Relaxed structures: Fm-3m NaCl(100) on I-4 ZnIn2Te4(001)

10 cells of NaCl(100) on 4 of ZnIn2Te4(001), with [021] along [010]; the film is strained by −0.9% and −0.9% in the plane and +0.6% along its normal. The learned potential PET-MAD placed the film on the substrate, for up to three pairs of terminations. DFT then relaxed up to 6 Å on each side of the interface, with the rest of the substrate held and the rest of the film rigid, and the same atoms of each slab alone.

The interface (70 Cl, 32 In, 70 Na, 64 Te and 16 Zn atoms), relaxed in r2SCAN+rVV10:
252
Lattice="0 12.3058 0 -12.3058 0 0 0 0 56" pbc="T T F"
Te -7.556 1.841 6.92
Te -10.901 4.318 6.925
Te -7.556 7.994 6.92
Te -10.901 10.471 6.925
Te -1.192 1.985 7.073
Te -4.968 4.168 7.068
Te -1.192 8.138 7.073
Te -4.968 10.321 7.068
In -3.076 6.149 7.419
In -3.076 12.302 7.419
Zn -9.231 3.079 8.526
Zn -9.231 9.232 8.526
In -6.428 0.038 8.622
In -12.042 6.115 8.624
In -6.428 6.191 8.622
In -12.042 12.268 8.624
Zn -3.082 3.077 8.723
Zn -3.082 9.23 8.723
Te -4.408 1.337 10.252
Te -10.449 1.47 10.327
Te -8.009 4.682 10.331
Te -1.75 4.812 10.252
Te -4.408 7.49 10.252
Te -10.449 7.623 10.327
Te -8.009 10.835 10.331
Te -1.75 10.965 10.252
In -6.153 3.077 11.696
In 0 3.077 11.696
In -6.153 9.229 11.696
In 0 9.229 11.696
Te -7.782 1.31 13.155
Te -1.629 1.31 13.155
Te -10.677 4.843 13.155
Te -4.524 4.843 13.155
Te -7.782 7.463 13.155
Te -1.629 7.463 13.155
Te -10.677 10.996 13.155
Te -4.524 10.996 13.155
Zn -6.153 0 14.792
Zn 0 0 14.792
In -9.229 3.077 14.792
In -3.077 3.077 14.792
Zn -6.153 6.153 14.792
Zn 0 6.153 14.792
In -9.229 9.229 14.792
In -3.077 9.229 14.792
Te -10.996 1.629 16.429
Te -4.843 1.629 16.429
Te -7.463 4.524 16.429
Te -1.31 4.524 16.429
Te -10.996 7.782 16.429
Te -4.843 7.782 16.429
Te -7.463 10.677 16.429
Te -1.31 10.677 16.429
In -9.229 0 17.888
In -3.077 0 17.888
In -9.229 6.153 17.888
In -3.077 6.153 17.888
Te -7.6 1.766 19.347
Te -1.447 1.766 19.347
Te -10.859 4.387 19.347
Te -4.705 4.387 19.347
Te -7.6 7.919 19.347
Te -1.447 7.919 19.347
Te -10.859 10.54 19.347
Te -4.705 10.54 19.347
In -6.153 0 20.983
In 0 0 20.983
Zn -9.229 3.077 20.983
Zn -3.077 3.077 20.983
In -6.153 6.153 20.983
In 0 6.153 20.983
Zn -9.229 9.229 20.983
Zn -3.077 9.229 20.983
Te -10.54 1.447 22.62
Te -4.387 1.447 22.62
Te -7.919 4.705 22.62
Te -1.766 4.705 22.62
Te -10.54 7.6 22.62
Te -4.387 7.6 22.62
Te -7.919 10.859 22.62
Te -1.766 10.859 22.62
In -6.153 3.077 24.079
In 0 3.077 24.079
In -6.153 9.229 24.079
In 0 9.229 24.079
Te -1.718 1.313 25.413
Te -4.436 4.84 25.412
Te -7.84 1.27 25.492
Te -10.611 4.877 25.494
Te -7.744 7.36 25.485
Te -10.712 11.098 25.481
Te -1.644 7.52 25.577
Te -4.507 10.932 25.586
In -9.22 9.233 26.921
Zn -6.106 0.064 27.125
In -9.234 3.066 27.144
Zn -0.037 6.103 27.117
Zn -5.909 6.171 27.126
Zn -0.248 12.276 27.121
In -3.068 3.084 27.159
In -3.082 9.216 27.389
Te -11.41 2.007 28.748
Te -7.061 4.124 28.745
Te -10.955 7.914 28.746
Te -7.499 10.576 28.742
Te -4.853 1.658 28.757
Te -1.274 4.509 28.754
Te -4.785 7.627 28.913
Te -1.357 10.793 28.901
In -8.678 6.359 29.167
In -9.833 12.047 29.173
Cl -8.148 6.681 31.807
Cl -10.407 11.615 31.786
Na -5.51 7.929 32.14
Na -0.734 10.353 32.131
Na -11.778 1.837 32.233
Cl -9.276 2.983 32.235
Na -3.132 2.98 32.234
Na -6.781 4.132 32.223
Na -1.952 6.66 32.185
Na -4.301 11.608 32.21
Cl -1.846 0.559 32.292
Cl -4.409 5.411 32.274
Cl -11.742 7.912 32.347
Na -9.287 9.143 32.271
Cl -3.12 9.141 32.289
Na -7.938 0.547 32.418
Cl -5.575 1.725 32.405
Cl -0.686 4.232 32.411
Na -10.622 5.413 32.407
Cl -6.821 10.355 32.361
Na -1.899 0.533 35.043
Cl -11.706 1.732 35.045
Cl -6.851 4.237 35.041
Na -4.352 5.435 35.036
Cl -5.62 7.88 35.023
Cl -9.282 9.138 35.029
Na -3.124 9.137 35.039
Cl -0.629 10.394 35.021
Cl -8.082 0.504 35.107
Na -5.571 1.754 35.112
Na -9.278 2.985 35.059
Cl -3.129 2.984 35.102
Na -0.684 4.214 35.113
Cl -10.477 5.463 35.102
Na -8.04 6.684 35.135
Cl -1.909 6.681 35.084
Na -11.781 7.912 35.08
Na -6.78 10.358 35.087
Na -10.519 11.592 35.142
Cl -4.345 11.592 35.089
Na -8.049 0.522 37.872
Cl -1.896 0.522 37.872
Na -11.741 1.753 37.872
Cl -5.588 1.753 37.872
Cl -9.279 2.984 37.872
Na -3.127 2.984 37.872
Na -6.818 4.214 37.872
Cl -0.665 4.214 37.872
Na -10.51 5.445 37.872
Cl -4.357 5.445 37.872
Cl -8.049 6.676 37.872
Na -1.896 6.676 37.872
Cl -11.741 7.906 37.872
Na -5.588 7.906 37.872
Na -9.279 9.137 37.872
Cl -3.127 9.137 37.872
Cl -6.818 10.367 37.872
Na -0.665 10.367 37.872
Cl -10.51 11.598 37.872
Na -4.357 11.598 37.872
Cl -8.049 0.522 40.664
Na -1.896 0.522 40.664
Cl -11.741 1.753 40.664
Na -5.588 1.753 40.664
Na -9.279 2.984 40.664
Cl -3.127 2.984 40.664
Cl -6.818 4.214 40.664
Na -0.665 4.214 40.664
Cl -10.51 5.445 40.664
Na -4.357 5.445 40.664
Na -8.049 6.676 40.664
Cl -1.896 6.676 40.664
Na -11.741 7.906 40.664
Cl -5.588 7.906 40.664
Cl -9.279 9.137 40.664
Na -3.127 9.137 40.664
Na -6.818 10.367 40.664
Cl -0.665 10.367 40.664
Na -10.51 11.598 40.664
Cl -4.357 11.598 40.664
Na -8.049 0.522 43.456
Cl -1.896 0.522 43.456
Na -11.741 1.753 43.456
Cl -5.588 1.753 43.456
Cl -9.279 2.984 43.456
Na -3.127 2.984 43.456
Na -6.818 4.214 43.456
Cl -0.665 4.214 43.456
Na -10.51 5.445 43.456
Cl -4.357 5.445 43.456
Cl -8.049 6.676 43.456
Na -1.896 6.676 43.456
Cl -11.741 7.906 43.456
Na -5.588 7.906 43.456
Na -9.279 9.137 43.456
Cl -3.127 9.137 43.456
Cl -6.818 10.367 43.456
Na -0.665 10.367 43.456
Cl -10.51 11.598 43.456
Na -4.357 11.598 43.456
Cl -8.052 0.522 46.235
Cl -11.744 1.753 46.235
Cl -3.13 2.984 46.235
Cl -6.822 4.214 46.235
Cl -10.514 5.445 46.235
Cl -1.899 6.675 46.235
Cl -5.591 7.906 46.235
Cl -9.283 9.137 46.235
Cl -0.669 10.367 46.235
Cl -4.361 11.598 46.235
Na -1.908 0.527 46.265
Na -5.599 1.758 46.265
Na -9.291 2.988 46.265
Na -0.677 4.219 46.265
Na -4.369 5.449 46.265
Na -8.06 6.68 46.265
Na -11.752 7.911 46.265
Na -3.138 9.141 46.265
Na -6.83 10.372 46.265
Na -10.522 11.602 46.265
Na -8.054 0.522 48.983
Na -11.746 1.752 48.983
Na -3.132 2.983 48.983
Na -6.823 4.213 48.983
Na -10.515 5.444 48.983
Na -1.901 6.675 48.983
Na -5.593 7.905 48.983
Na -9.284 9.136 48.983
Na -0.67 10.366 48.983
Na -4.362 11.597 48.983
Cl -1.9 0.52 49.093
Cl -5.592 1.751 49.093
Cl -9.283 2.982 49.093
Cl -0.669 4.212 49.093
Cl -4.361 5.443 49.093
Cl -8.053 6.673 49.093
Cl -11.745 7.904 49.093
Cl -3.13 9.134 49.093
Cl -6.822 10.365 49.093
Cl -10.514 11.596 49.093

The strained slab of Fm-3m NaCl(100) alone (70 Cl and 70 Na atoms), relaxed in r2SCAN+rVV10:
140
Lattice="0 12.3058 0 -12.3058 0 0 0 0 30.24" pbc="T T F"
Cl -1.893 0.526 6.698
Cl -5.585 1.751 6.697
Cl -9.276 2.981 6.695
Cl -0.662 4.215 6.696
Cl -4.355 5.446 6.697
Cl -8.047 6.676 6.699
Cl -11.74 7.906 6.697
Cl -3.124 9.138 6.699
Cl -6.815 10.365 6.696
Cl -10.506 11.598 6.697
Na -8.048 0.52 6.808
Na -11.736 1.754 6.806
Na -3.127 2.986 6.805
Na -6.82 4.212 6.806
Na -10.506 5.443 6.807
Na -1.893 6.675 6.806
Na -5.586 7.905 6.806
Na -9.278 9.138 6.807
Na -0.663 10.369 6.808
Na -4.354 11.597 6.805
Cl -8.046 0.521 9.549
Na -1.894 0.523 9.506
Cl -11.74 1.753 9.546
Na -5.587 1.751 9.507
Na -9.279 2.982 9.51
Cl -3.126 2.984 9.548
Cl -6.817 4.213 9.548
Na -0.665 4.213 9.51
Cl -10.507 5.442 9.547
Na -4.355 5.444 9.508
Na -8.047 6.675 9.51
Cl -1.893 6.675 9.548
Na -11.739 7.905 9.509
Cl -5.585 7.905 9.548
Cl -9.277 9.135 9.548
Na -3.122 9.137 9.51
Na -6.816 10.363 9.508
Cl -0.662 10.368 9.548
Na -10.504 11.598 9.52
Cl -4.354 11.596 9.547
Na -8.047 0.522 12.323
Cl -1.894 0.522 12.323
Na -11.739 1.753 12.323
Cl -5.586 1.753 12.323
Cl -9.277 2.983 12.323
Na -3.125 2.983 12.323
Na -6.816 4.214 12.323
Cl -0.663 4.214 12.323
Na -10.508 5.445 12.323
Cl -4.355 5.445 12.323
Cl -8.047 6.675 12.323
Na -1.894 6.675 12.323
Cl -11.739 7.906 12.323
Na -5.586 7.906 12.323
Na -9.277 9.136 12.323
Cl -3.125 9.136 12.323
Cl -6.816 10.367 12.323
Na -0.663 10.367 12.323
Cl -10.508 11.598 12.323
Na -4.355 11.598 12.323
Cl -8.047 0.522 15.116
Na -1.894 0.522 15.116
Cl -11.739 1.753 15.116
Na -5.586 1.753 15.116
Na -9.277 2.983 15.116
Cl -3.125 2.983 15.116
Cl -6.816 4.214 15.116
Na -0.663 4.214 15.116
Cl -10.508 5.445 15.116
Na -4.355 5.445 15.116
Na -8.047 6.675 15.116
Cl -1.894 6.675 15.116
Na -11.739 7.906 15.116
Cl -5.586 7.906 15.116
Cl -9.277 9.136 15.116
Na -3.125 9.136 15.116
Na -6.816 10.367 15.116
Cl -0.663 10.367 15.116
Na -10.508 11.598 15.116
Cl -4.355 11.598 15.116
Na -8.047 0.522 17.908
Cl -1.894 0.522 17.908
Na -11.739 1.753 17.908
Cl -5.586 1.753 17.908
Cl -9.277 2.983 17.908
Na -3.125 2.983 17.908
Na -6.816 4.214 17.908
Cl -0.663 4.214 17.908
Na -10.508 5.445 17.908
Cl -4.355 5.445 17.908
Cl -8.047 6.675 17.908
Na -1.894 6.675 17.908
Cl -11.739 7.906 17.908
Na -5.586 7.906 17.908
Na -9.277 9.136 17.908
Cl -3.125 9.136 17.908
Cl -6.816 10.367 17.908
Na -0.663 10.367 17.908
Cl -10.508 11.598 17.908
Na -4.355 11.598 17.908
Cl -8.05 0.522 20.687
Na -1.906 0.527 20.716
Cl -11.742 1.753 20.687
Na -5.597 1.757 20.716
Na -9.289 2.988 20.716
Cl -3.128 2.983 20.687
Cl -6.82 4.214 20.687
Na -0.675 4.219 20.716
Cl -10.512 5.445 20.687
Na -4.367 5.449 20.716
Na -8.059 6.68 20.716
Cl -1.898 6.675 20.687
Na -11.75 7.91 20.716
Cl -5.589 7.906 20.687
Cl -9.281 9.136 20.687
Na -3.136 9.141 20.716
Na -6.828 10.371 20.716
Cl -0.667 10.367 20.687
Na -10.52 11.602 20.716
Cl -4.359 11.598 20.687
Na -8.052 0.521 23.435
Na -11.744 1.752 23.435
Na -3.13 2.982 23.435
Na -6.821 4.213 23.435
Na -10.513 5.444 23.435
Na -1.899 6.674 23.435
Na -5.591 7.905 23.435
Na -9.283 9.135 23.435
Na -0.668 10.366 23.435
Na -4.36 11.597 23.435
Cl -1.898 0.52 23.545
Cl -5.59 1.751 23.545
Cl -9.281 2.981 23.545
Cl -0.667 4.212 23.545
Cl -4.359 5.443 23.545
Cl -8.051 6.673 23.545
Cl -11.743 7.904 23.545
Cl -3.129 9.134 23.545
Cl -6.82 10.365 23.545
Cl -10.512 11.595 23.545
